Relaxed structures from a DFT study of these cases:
- Si vacancy in MoSi2 (I4/mmm)
- Mo vacancy in MoSi2 (I4/mmm)
- interstitial Si in MoSi2 (I4/mmm)
- interstitial Mo in MoSi2 (I4/mmm)
- Si on Mo's site in MoSi2 (I4/mmm)
- Mo on Si's site in MoSi2 (I4/mmm)

They can include metastable forms and reference structures, such as a clean host or a free molecule. Learned potentials proposed many of the starting structures, and made any amorphous part.

A periodic cell (Mo76Si150), relaxed in r2SCAN:
226
Lattice="-16.0086 0 0 0 16.0086 0 -8.0043 8.0043 -11.7282" pbc="T T T"
Mo -17.595 8.025 -11.722
Mo -11.227 8.023 -11.716
Mo -20.805 11.226 -11.727
Mo -17.602 11.216 -11.724
Mo -14.41 11.213 -11.727
Mo -11.229 11.231 -11.721
Mo -8.015 11.268 -11.727
Mo -20.807 14.408 -11.724
Mo -17.605 14.408 -11.723
Mo -14.412 14.408 -11.726
Mo -11.218 14.408 -11.725
Mo -8.012 14.408 -11.721
Mo -8.015 17.548 -11.727
Mo -20.805 17.589 -11.727
Mo -17.602 17.6 -11.724
Mo -14.41 17.602 -11.727
Mo -11.229 17.585 -11.721
Mo -17.595 20.79 -11.722
Mo -11.227 20.793 -11.716
Mo -8.1 8.236 -11.615
Mo -8.1 20.58 -11.615
Si -22.46 22.412 -10.495
Si -22.418 9.644 -10.414
Si -19.216 9.619 -10.44
Si -15.994 9.623 -10.433
Si -12.82 9.621 -10.432
Si -9.663 9.674 -10.388
Si -22.414 12.821 -10.43
Si -19.206 12.815 -10.431
Si -16.006 12.811 -10.433
Si -12.817 12.816 -10.432
Si -9.618 12.822 -10.427
Si -22.414 15.995 -10.43
Si -19.206 16.001 -10.431
Si -16.006 16.004 -10.433
Si -12.817 16 -10.432
Si -9.618 15.993 -10.427
Si -9.663 19.142 -10.388
Si -22.418 19.171 -10.414
Si -19.216 19.197 -10.44
Si -15.994 19.193 -10.433
Si -12.82 19.194 -10.432
Si -19.222 22.412 -10.443
Si -15.996 22.412 -10.436
Si -12.808 22.412 -10.437
Si -9.593 22.412 -10.418
Si -20.836 8.016 -9.123
Si -17.614 8.008 -9.112
Si -14.409 8.003 -9.11
Si -11.212 8.007 -9.1
Si -8.029 8.038 -9.102
Si -20.811 11.22 -9.1
Si -17.612 11.207 -9.105
Si -14.411 11.211 -9.103
Si -11.221 11.223 -9.096
Si -8.009 11.227 -9.09
Si -20.806 14.408 -9.096
Si -17.608 14.408 -9.099
Si -14.411 14.408 -9.101
Si -11.214 14.408 -9.098
Si -8.006 14.408 -9.096
Si -20.811 17.596 -9.1
Si -17.612 17.608 -9.105
Si -14.411 17.605 -9.103
Si -11.221 17.592 -9.096
Si -8.009 17.589 -9.09
Si -20.836 20.799 -9.123
Si -17.614 20.808 -9.112
Si -14.409 20.812 -9.11
Si -11.212 20.808 -9.1
Si -8.029 20.778 -9.102
Mo -6.422 6.403 -7.858
Mo -19.231 6.403 -7.845
Mo -16.019 6.403 -7.83
Mo -12.81 6.403 -7.822
Mo -9.613 6.403 -7.809
Mo -19.217 9.602 -7.829
Mo -16.017 9.598 -7.826
Mo -12.812 9.601 -7.821
Mo -9.619 9.623 -7.801
Mo -6.398 9.621 -7.809
Mo -19.201 12.81 -7.806
Mo -16.013 12.803 -7.815
Mo -12.806 12.802 -7.815
Mo -9.61 12.814 -7.806
Mo -6.398 12.814 -7.808
Mo -19.201 16.006 -7.806
Mo -16.013 16.013 -7.815
Mo -12.806 16.013 -7.815
Mo -9.61 16.001 -7.806
Mo -6.398 16.002 -7.808
Mo -19.217 19.213 -7.829
Mo -16.017 19.217 -7.826
Mo -12.812 19.215 -7.821
Mo -9.619 19.192 -7.801
Mo -6.398 19.194 -7.809
Si -17.627 4.812 -6.547
Si -14.413 4.813 -6.542
Si -11.2 4.81 -6.536
Si -8.004 4.801 -6.541
Si -4.818 4.807 -6.547
Si -17.627 7.995 -6.547
Si -14.413 7.994 -6.542
Si -11.2 7.997 -6.536
Si -8.004 8.006 -6.541
Si -4.818 8 -6.547
Si -17.615 11.195 -6.535
Si -14.41 11.184 -6.546
Si -11.204 11.198 -6.533
Si -8.003 11.213 -6.526
Si -4.8 11.21 -6.526
Si -17.609 14.408 -6.512
Si -14.406 14.408 -6.547
Si -11.203 14.408 -6.523
Si -7.999 14.408 -6.521
Si -4.795 14.408 -6.519
Si -17.615 17.62 -6.535
Si -14.41 17.632 -6.546
Si -11.204 17.617 -6.533
Si -8.003 17.603 -6.526
Si -4.8 17.605 -6.526
Si -19.227 6.403 -5.212
Si -16.022 6.403 -5.208
Si -12.805 6.403 -5.204
Si -9.596 6.403 -5.205
Si -6.408 6.403 -5.213
Si -19.23 9.585 -5.21
Si -16.035 9.558 -5.223
Si -12.795 9.558 -5.224
Si -9.579 9.58 -5.21
Si -6.4 9.605 -5.202
Si -19.192 12.807 -5.184
Si -15.988 12.794 -5.22
Si -12.803 12.799 -5.226
Si -9.606 12.811 -5.196
Si -6.396 12.807 -5.191
Si -19.192 16.008 -5.184
Si -15.988 16.021 -5.22
Si -12.803 16.016 -5.226
Si -9.606 16.004 -5.196
Si -6.396 16.008 -5.191
Si -19.23 19.231 -5.21
Si -9.579 19.236 -5.21
Si -6.4 19.21 -5.202
Si -16.035 19.258 -5.223
Si -12.795 19.257 -5.224
Mo -14.42 11.116 -3.955
Mo -14.348 14.408 -4.011
Mo -14.42 17.699 -3.955
Mo -17.627 4.815 -3.92
Mo -14.412 4.82 -3.917
Mo -11.199 4.812 -3.911
Mo -7.998 4.808 -3.912
Mo -4.812 4.809 -3.919
Mo -17.627 7.991 -3.92
Mo -14.412 7.987 -3.917
Mo -11.199 7.995 -3.911
Mo -7.998 7.999 -3.912
Mo -4.812 7.998 -3.919
Mo -17.621 11.169 -3.917
Mo -11.174 11.16 -3.935
Mo -7.997 11.2 -3.908
Mo -4.798 11.201 -3.908
Mo -11.198 14.408 -3.868
Mo -7.995 14.408 -3.902
Mo -4.78 14.408 -3.901
Mo -17.621 17.647 -3.917
Mo -7.997 17.616 -3.908
Mo -4.798 17.614 -3.908
Mo -11.174 17.656 -3.935
Mo -17.543 14.408 -3.846
Si -12.804 12.391 -2.705
Si -16.016 12.573 -2.711
Si -16.016 16.242 -2.711
Si -12.804 16.424 -2.705
Si -9.588 3.226 -2.625
Si -6.401 3.209 -2.625
Si -3.219 3.227 -2.625
Si -16.024 3.261 -2.623
Si -12.802 3.272 -2.625
Si -16.019 6.403 -2.624
Si -12.803 6.403 -2.623
Si -9.595 6.403 -2.623
Si -6.406 6.403 -2.625
Si -3.218 6.403 -2.625
Si -16.024 9.546 -2.623
Si -12.802 9.535 -2.625
Si -9.588 9.581 -2.625
Si -6.401 9.598 -2.625
Si -3.219 9.58 -2.625
Si -9.573 12.767 -2.642
Si -6.392 12.8 -2.622
Si -3.199 12.789 -2.615
Si -9.573 16.048 -2.642
Si -6.392 16.016 -2.622
Si -3.199 16.026 -2.615
Si -13.062 14.408 -1.882
Mo -15.363 14.408 -1.361
Si -7.987 1.615 -1.287
Si -4.804 1.611 -1.285
Si -14.44 1.681 -1.259
Si -11.159 1.652 -1.271
Si -1.645 1.679 -1.272
Si -14.416 4.826 -1.282
Si -11.195 4.817 -1.283
Si -7.999 4.809 -1.286
Si -4.814 4.813 -1.289
Si -1.616 4.822 -1.284
Si -14.416 7.981 -1.282
Si -11.195 7.989 -1.283
Si -7.999 7.997 -1.286
Si -4.814 7.994 -1.289
Si -1.616 7.984 -1.284
Si -14.44 11.125 -1.259
Si -1.645 11.128 -1.272
Si -11.159 11.155 -1.271
Si -7.987 11.192 -1.287
Si -4.804 11.196 -1.285
Si -10.891 14.408 -1.257
Si -7.967 14.408 -1.289
Si -4.805 14.408 -1.278
Si -1.752 14.408 -1.22
Mo -12.815 0.034 -0.04
Mo -6.405 0.005 0
Mo -12.815 12.773 -0.04
Mo -6.405 12.802 0

A periodic cell (Mo75Si151), relaxed in r2SCAN:
226
Lattice="-16.0086 0 0 0 16.0086 0 -8.0043 8.0043 -11.7282" pbc="T T T"
Mo -20.807 20.815 -11.725
Mo -14.412 20.815 -11.725
Mo -11.222 20.815 -11.695
Mo -7.988 20.815 -11.695
Si -9.605 18.745 -10.486
Si -22.355 19.149 -10.469
Si -12.864 19.149 -10.469
Si -22.355 22.481 -10.469
Si -12.864 22.481 -10.469
Si -9.605 22.886 -10.486
Si -22.388 9.64 -10.442
Si -19.201 9.621 -10.443
Si -16.018 9.621 -10.443
Si -12.831 9.64 -10.442
Si -9.605 9.676 -10.441
Si -22.401 12.811 -10.441
Si -19.203 12.811 -10.441
Si -16.016 12.811 -10.441
Si -12.818 12.811 -10.441
Si -9.605 12.811 -10.441
Si -9.605 15.946 -10.441
Si -22.388 15.981 -10.442
Si -19.201 16 -10.443
Si -16.018 16 -10.443
Si -12.831 15.981 -10.442
Si -19.196 19.203 -10.445
Si -16.022 19.203 -10.445
Si -19.196 22.427 -10.445
Si -16.022 22.427 -10.445
Si -9.605 20.815 -9.773
Si -20.78 8.032 -9.103
Si -17.609 8.019 -9.105
Si -14.439 8.032 -9.103
Si -11.271 8.066 -9.077
Si -7.939 8.066 -9.077
Si -20.799 11.22 -9.103
Si -17.609 11.217 -9.105
Si -14.42 11.22 -9.103
Si -11.217 11.224 -9.101
Si -7.993 11.224 -9.101
Si -20.799 14.402 -9.103
Si -17.609 14.404 -9.105
Si -14.42 14.402 -9.103
Si -11.217 14.398 -9.101
Si -7.993 14.398 -9.101
Si -20.78 17.589 -9.103
Si -17.609 17.602 -9.105
Si -14.439 17.589 -9.103
Si -11.271 17.556 -9.077
Si -7.939 17.556 -9.077
Si -20.744 20.815 -9.104
Si -17.609 20.815 -9.105
Si -14.475 20.815 -9.104
Si -11.676 20.815 -9.06
Si -7.535 20.815 -9.06
Mo -9.605 6.423 -7.851
Mo -9.605 19.198 -7.851
Mo -19.205 6.414 -7.816
Mo -16.014 6.414 -7.816
Mo -12.849 6.444 -7.797
Mo -6.361 6.444 -7.797
Mo -19.203 9.619 -7.814
Mo -16.016 9.619 -7.814
Mo -12.821 9.621 -7.813
Mo -9.605 9.613 -7.821
Mo -6.39 9.621 -7.813
Mo -19.206 12.811 -7.812
Mo -16.013 12.811 -7.812
Mo -12.813 12.811 -7.815
Mo -9.605 12.811 -7.818
Mo -6.398 12.811 -7.815
Mo -19.203 16.003 -7.814
Mo -16.016 16.003 -7.814
Mo -12.82 16.001 -7.813
Mo -9.605 16.009 -7.821
Mo -6.39 16.001 -7.813
Mo -19.205 19.208 -7.816
Mo -16.014 19.208 -7.816
Mo -12.849 19.177 -7.797
Mo -6.361 19.177 -7.797
Si -17.609 4.806 -6.528
Si -14.44 4.806 -6.513
Si -11.215 4.806 -6.53
Si -7.995 4.806 -6.53
Si -4.77 4.806 -6.513
Si -17.609 8.018 -6.525
Si -14.439 8.037 -6.514
Si -11.211 8.019 -6.524
Si -8 8.019 -6.524
Si -4.771 8.037 -6.514
Si -17.609 11.216 -6.521
Si -14.416 11.219 -6.521
Si -11.209 11.216 -6.527
Si -8.001 11.216 -6.527
Si -4.794 11.219 -6.521
Si -17.609 14.406 -6.521
Si -14.416 14.403 -6.521
Si -11.209 14.406 -6.527
Si -8.001 14.406 -6.527
Si -4.794 14.403 -6.521
Si -17.609 17.604 -6.525
Si -14.439 17.585 -6.514
Si -11.211 17.602 -6.524
Si -8 17.602 -6.524
Si -4.771 17.585 -6.514
Si -19.205 6.41 -5.193
Si -16.014 6.41 -5.193
Si -12.817 6.414 -5.193
Si -9.605 6.414 -5.204
Si -6.393 6.414 -5.193
Si -19.205 9.618 -5.189
Si -16.014 9.618 -5.189
Si -12.809 9.614 -5.193
Si -9.605 9.617 -5.197
Si -6.401 9.614 -5.193
Si -19.208 12.811 -5.187
Si -16.011 12.811 -5.187
Si -12.808 12.811 -5.193
Si -9.605 12.811 -5.196
Si -6.402 12.811 -5.193
Si -19.205 16.004 -5.189
Si -16.014 16.004 -5.189
Si -12.809 16.007 -5.193
Si -9.605 16.005 -5.197
Si -6.401 16.007 -5.193
Si -19.205 19.211 -5.193
Si -16.014 19.211 -5.193
Si -12.817 19.207 -5.193
Si -9.605 19.207 -5.204
Si -6.393 19.207 -5.193
Mo -17.609 4.806 -3.909
Mo -14.407 4.806 -3.912
Mo -11.204 4.806 -3.929
Mo -8.006 4.806 -3.929
Mo -4.803 4.806 -3.912
Mo -17.609 8.008 -3.906
Mo -14.408 8.008 -3.909
Mo -11.204 8.007 -3.917
Mo -8.006 8.007 -3.917
Mo -4.802 8.008 -3.909
Mo -17.609 11.212 -3.888
Mo -14.409 11.212 -3.9
Mo -11.206 11.21 -3.909
Mo -8.004 11.21 -3.909
Mo -4.801 11.212 -3.9
Mo -17.609 14.41 -3.888
Mo -14.409 14.41 -3.9
Mo -11.206 14.412 -3.909
Mo -8.004 14.412 -3.909
Mo -4.801 14.41 -3.9
Mo -17.609 17.613 -3.906
Mo -14.408 17.613 -3.909
Mo -11.204 17.615 -3.917
Mo -8.006 17.615 -3.917
Mo -4.803 17.613 -3.909
Si -16.006 3.211 -2.625
Si -12.798 3.211 -2.629
Si -9.605 3.208 -2.63
Si -6.412 3.211 -2.629
Si -3.205 3.211 -2.625
Si -16.006 6.402 -2.625
Si -12.798 6.402 -2.629
Si -9.605 6.405 -2.63
Si -6.412 6.402 -2.629
Si -3.205 6.402 -2.625
Si -16.002 9.599 -2.625
Si -12.802 9.607 -2.624
Si -9.605 9.608 -2.625
Si -6.409 9.607 -2.624
Si -3.208 9.599 -2.625
Si -16.001 12.811 -2.614
Si -12.799 12.811 -2.621
Si -9.605 12.811 -2.622
Si -6.411 12.811 -2.621
Si -3.209 12.811 -2.614
Si -16.002 16.023 -2.625
Si -12.801 16.015 -2.624
Si -9.605 16.014 -2.625
Si -6.409 16.015 -2.624
Si -3.209 16.023 -2.625
Si -14.379 1.636 -1.304
Si -11.197 1.613 -1.296
Si -8.013 1.613 -1.296
Si -4.831 1.636 -1.304
Si -1.601 1.637 -1.304
Si -14.398 4.806 -1.292
Si -11.2 4.806 -1.297
Si -8.01 4.806 -1.297
Si -4.812 4.806 -1.292
Si -1.601 4.806 -1.289
Si -14.379 7.977 -1.304
Si -11.197 8 -1.296
Si -8.013 8 -1.296
Si -4.831 7.977 -1.304
Si -1.601 7.976 -1.304
Si -14.397 11.205 -1.294
Si -11.2 11.207 -1.291
Si -8.01 11.207 -1.291
Si -4.814 11.205 -1.294
Si -1.601 11.201 -1.288
Si -14.397 14.416 -1.294
Si -11.2 14.415 -1.291
Si -8.01 14.415 -1.291
Si -4.814 14.416 -1.294
Si -1.601 14.421 -1.288
Mo -15.972 0.046 -0.02
Mo -12.795 0.018 -0.004
Mo -9.605 0.01 -0.002
Mo -6.415 0.018 -0.004
Mo -3.239 0.046 -0.02
Mo -16.002 3.211 -0.001
Mo -12.797 3.213 -0.004
Mo -9.605 3.21 -0.006
Mo -6.413 3.213 -0.004
Mo -3.208 3.211 -0.001
Mo -16.002 6.402 -0.001
Mo -12.797 6.4 -0.004
Mo -9.605 6.403 -0.006
Mo -6.413 6.4 -0.004
Mo -3.208 6.402 -0.001
Mo -15.972 9.567 -0.02
Mo -12.795 9.595 -0.004
Mo -9.605 9.603 -0.003
Mo -6.415 9.595 -0.004
Mo -3.239 9.567 -0.02
Mo -9.605 12.811 0.001

A periodic cell (Mo75Si151), relaxed in r2SCAN:
226
Lattice="-16.0086 0 0 0 16.0086 0 -8.0043 8.0043 -11.7282" pbc="T T T"
Mo -20.769 8.041 -11.707
Mo -17.604 8.011 -11.726
Mo -14.413 8.011 -11.726
Mo -11.249 8.041 -11.707
Mo -20.797 11.218 -11.723
Mo -17.602 11.216 -11.724
Mo -14.415 11.216 -11.724
Mo -11.22 11.218 -11.723
Mo -20.805 14.408 -11.725
Mo -17.605 14.408 -11.722
Mo -14.412 14.408 -11.722
Mo -11.212 14.408 -11.725
Mo -20.797 17.598 -11.723
Mo -17.602 17.6 -11.724
Mo -14.415 17.6 -11.724
Mo -11.22 17.598 -11.723
Mo -20.769 20.774 -11.707
Mo -17.604 20.805 -11.726
Mo -14.413 20.805 -11.726
Mo -11.249 20.774 -11.707
Si -22.407 9.616 -10.434
Si -19.179 9.634 -10.424
Si -16.009 9.615 -10.435
Si -12.838 9.634 -10.424
Si -9.61 9.616 -10.434
Si -22.409 12.813 -10.437
Si -19.202 12.815 -10.431
Si -16.009 12.813 -10.431
Si -12.815 12.815 -10.431
Si -9.608 12.813 -10.437
Si -22.409 16.003 -10.437
Si -19.202 16 -10.431
Si -16.009 16.002 -10.431
Si -12.815 16 -10.431
Si -9.608 16.003 -10.437
Si -22.407 19.199 -10.434
Si -19.179 19.182 -10.424
Si -16.009 19.2 -10.435
Si -12.838 19.182 -10.424
Si -9.61 19.199 -10.434
Si -22.403 22.412 -10.44
Si -19.178 22.412 -10.423
Si -16.009 22.412 -10.438
Si -12.839 22.412 -10.423
Si -9.614 22.412 -10.44
Si -20.801 8.011 -9.103
Si -17.604 8.007 -9.103
Si -14.413 8.007 -9.103
Si -11.216 8.011 -9.103
Si -8.004 8.011 -9.114
Si -20.809 11.211 -9.103
Si -17.604 11.215 -9.099
Si -14.413 11.215 -9.099
Si -11.208 11.211 -9.103
Si -8.004 11.214 -9.107
Si -20.81 14.408 -9.103
Si -17.608 14.408 -9.097
Si -14.41 14.408 -9.097
Si -11.207 14.408 -9.103
Si -8.004 14.408 -9.106
Si -20.809 17.604 -9.103
Si -17.604 17.601 -9.099
Si -14.413 17.601 -9.099
Si -11.208 17.604 -9.103
Si -8.004 17.602 -9.107
Si -20.801 20.804 -9.103
Si -17.604 20.808 -9.103
Si -14.413 20.808 -9.103
Si -11.216 20.804 -9.103
Si -8.004 20.804 -9.114
Mo -19.211 6.403 -7.822
Mo -16.009 6.403 -7.819
Mo -12.807 6.403 -7.822
Mo -9.603 6.403 -7.839
Mo -6.405 6.403 -7.839
Mo -19.21 9.605 -7.819
Mo -16.009 9.605 -7.816
Mo -12.807 9.605 -7.819
Mo -9.604 9.604 -7.827
Mo -6.405 9.604 -7.827
Mo -19.209 12.808 -7.811
Mo -16.009 12.809 -7.798
Mo -12.808 12.808 -7.811
Mo -9.605 12.807 -7.819
Mo -6.403 12.807 -7.819
Mo -19.209 16.007 -7.811
Mo -16.009 16.007 -7.798
Mo -12.808 16.007 -7.811
Mo -9.605 16.009 -7.819
Mo -6.403 16.009 -7.819
Mo -19.21 19.21 -7.819
Mo -16.009 19.21 -7.816
Mo -12.807 19.21 -7.819
Mo -9.604 19.211 -7.827
Mo -6.405 19.211 -7.827
Si -17.612 4.808 -6.535
Si -14.405 4.808 -6.535
Si -11.198 4.808 -6.539
Si -8.004 4.804 -6.54
Si -4.811 4.808 -6.539
Si -17.612 7.999 -6.535
Si -14.405 7.999 -6.535
Si -11.198 7.999 -6.539
Si -8.004 8.002 -6.54
Si -4.811 7.999 -6.539
Si -17.616 11.196 -6.535
Si -14.401 11.196 -6.535
Si -11.201 11.204 -6.534
Si -8.004 11.205 -6.535
Si -4.808 11.204 -6.534
Si -17.617 14.408 -6.524
Si -14.401 14.408 -6.524
Si -11.198 14.408 -6.531
Si -8.004 14.408 -6.532
Si -4.81 14.408 -6.531
Si -17.616 17.62 -6.535
Si -14.401 17.62 -6.535
Si -11.201 17.612 -6.534
Si -8.004 17.611 -6.535
Si -4.808 17.612 -6.534
Si -19.22 6.403 -5.202
Si -16.009 6.403 -5.199
Si -12.797 6.403 -5.202
Si -9.599 6.403 -5.207
Si -6.41 6.403 -5.207
Si -19.239 9.574 -5.214
Si -16.009 9.573 -5.214
Si -12.778 9.574 -5.214
Si -9.597 9.597 -5.206
Si -6.412 9.597 -5.206
Si -19.221 12.802 -5.204
Si -16.009 12.798 -5.198
Si -12.796 12.802 -5.204
Si -9.599 12.804 -5.201
Si -6.409 12.804 -5.201
Si -19.221 16.013 -5.204
Si -16.009 16.018 -5.198
Si -12.796 16.013 -5.204
Si -9.599 16.012 -5.201
Si -6.409 16.012 -5.201
Si -19.239 19.242 -5.214
Si -16.009 19.243 -5.214
Si -12.778 19.242 -5.214
Si -9.597 19.219 -5.206
Si -6.412 19.219 -5.206
Mo -17.616 4.808 -3.911
Mo -14.401 4.808 -3.911
Mo -11.196 4.81 -3.914
Mo -8.004 4.807 -3.916
Mo -4.812 4.81 -3.914
Mo -17.616 7.999 -3.911
Mo -14.401 7.999 -3.911
Mo -11.196 7.997 -3.914
Mo -8.004 8 -3.916
Mo -4.812 7.997 -3.914
Mo -17.646 11.163 -3.93
Mo -14.371 11.163 -3.93
Mo -11.194 11.192 -3.914
Mo -8.004 11.2 -3.912
Mo -4.814 11.192 -3.914
Mo -17.625 14.408 -3.876
Mo -14.392 14.408 -3.876
Mo -11.202 14.408 -3.906
Mo -8.004 14.408 -3.909
Mo -4.806 14.408 -3.906
Mo -11.194 17.623 -3.914
Mo -8.004 17.615 -3.912
Mo -4.814 17.623 -3.914
Mo -17.646 17.652 -3.93
Mo -14.371 17.652 -3.93
Si -16.009 12.337 -2.668
Si -12.75 12.742 -2.651
Si -3.259 12.742 -2.651
Si -12.75 16.074 -2.651
Si -3.259 16.074 -2.651
Si -16.009 16.478 -2.668
Si -12.783 3.233 -2.624
Si -9.596 3.214 -2.625
Si -6.413 3.214 -2.625
Si -3.226 3.233 -2.624
Si -16.009 3.269 -2.623
Si -16.009 6.403 -2.622
Si -12.796 6.403 -2.623
Si -9.598 6.403 -2.623
Si -6.411 6.403 -2.623
Si -3.213 6.403 -2.623
Si -16.009 9.538 -2.623
Si -12.783 9.574 -2.624
Si -9.596 9.593 -2.625
Si -6.413 9.593 -2.625
Si -3.226 9.574 -2.624
Si -9.591 12.796 -2.627
Si -6.417 12.796 -2.627
Si -9.591 16.02 -2.627
Si -6.417 16.02 -2.627
Si -16.009 14.408 -1.955
Si -11.175 1.625 -1.285
Si -8.004 1.612 -1.287
Si -4.834 1.625 -1.285
Si -14.342 1.658 -1.259
Si -1.666 1.658 -1.259
Si -14.397 4.816 -1.282
Si -11.194 4.812 -1.285
Si -8.004 4.81 -1.286
Si -4.815 4.812 -1.285
Si -1.612 4.816 -1.282
Si -14.397 7.991 -1.282
Si -11.194 7.995 -1.285
Si -8.004 7.997 -1.286
Si -4.815 7.995 -1.285
Si -1.612 7.991 -1.282
Si -14.342 11.149 -1.259
Si -1.666 11.149 -1.259
Si -11.175 11.182 -1.285
Si -8.004 11.195 -1.287
Si -4.834 11.182 -1.285
Si -11.139 14.408 -1.286
Si -8.004 14.408 -1.287
Si -4.869 14.408 -1.286
Si -13.938 14.408 -1.242
Si -2.07 14.408 -1.242
Mo -16.009 3.205 -0.003
Mo 0 6.403 0
Mo -16.009 9.601 -0.003
Mo -16.009 12.791 -0.033
Mo -16.009 16.024 -0.033
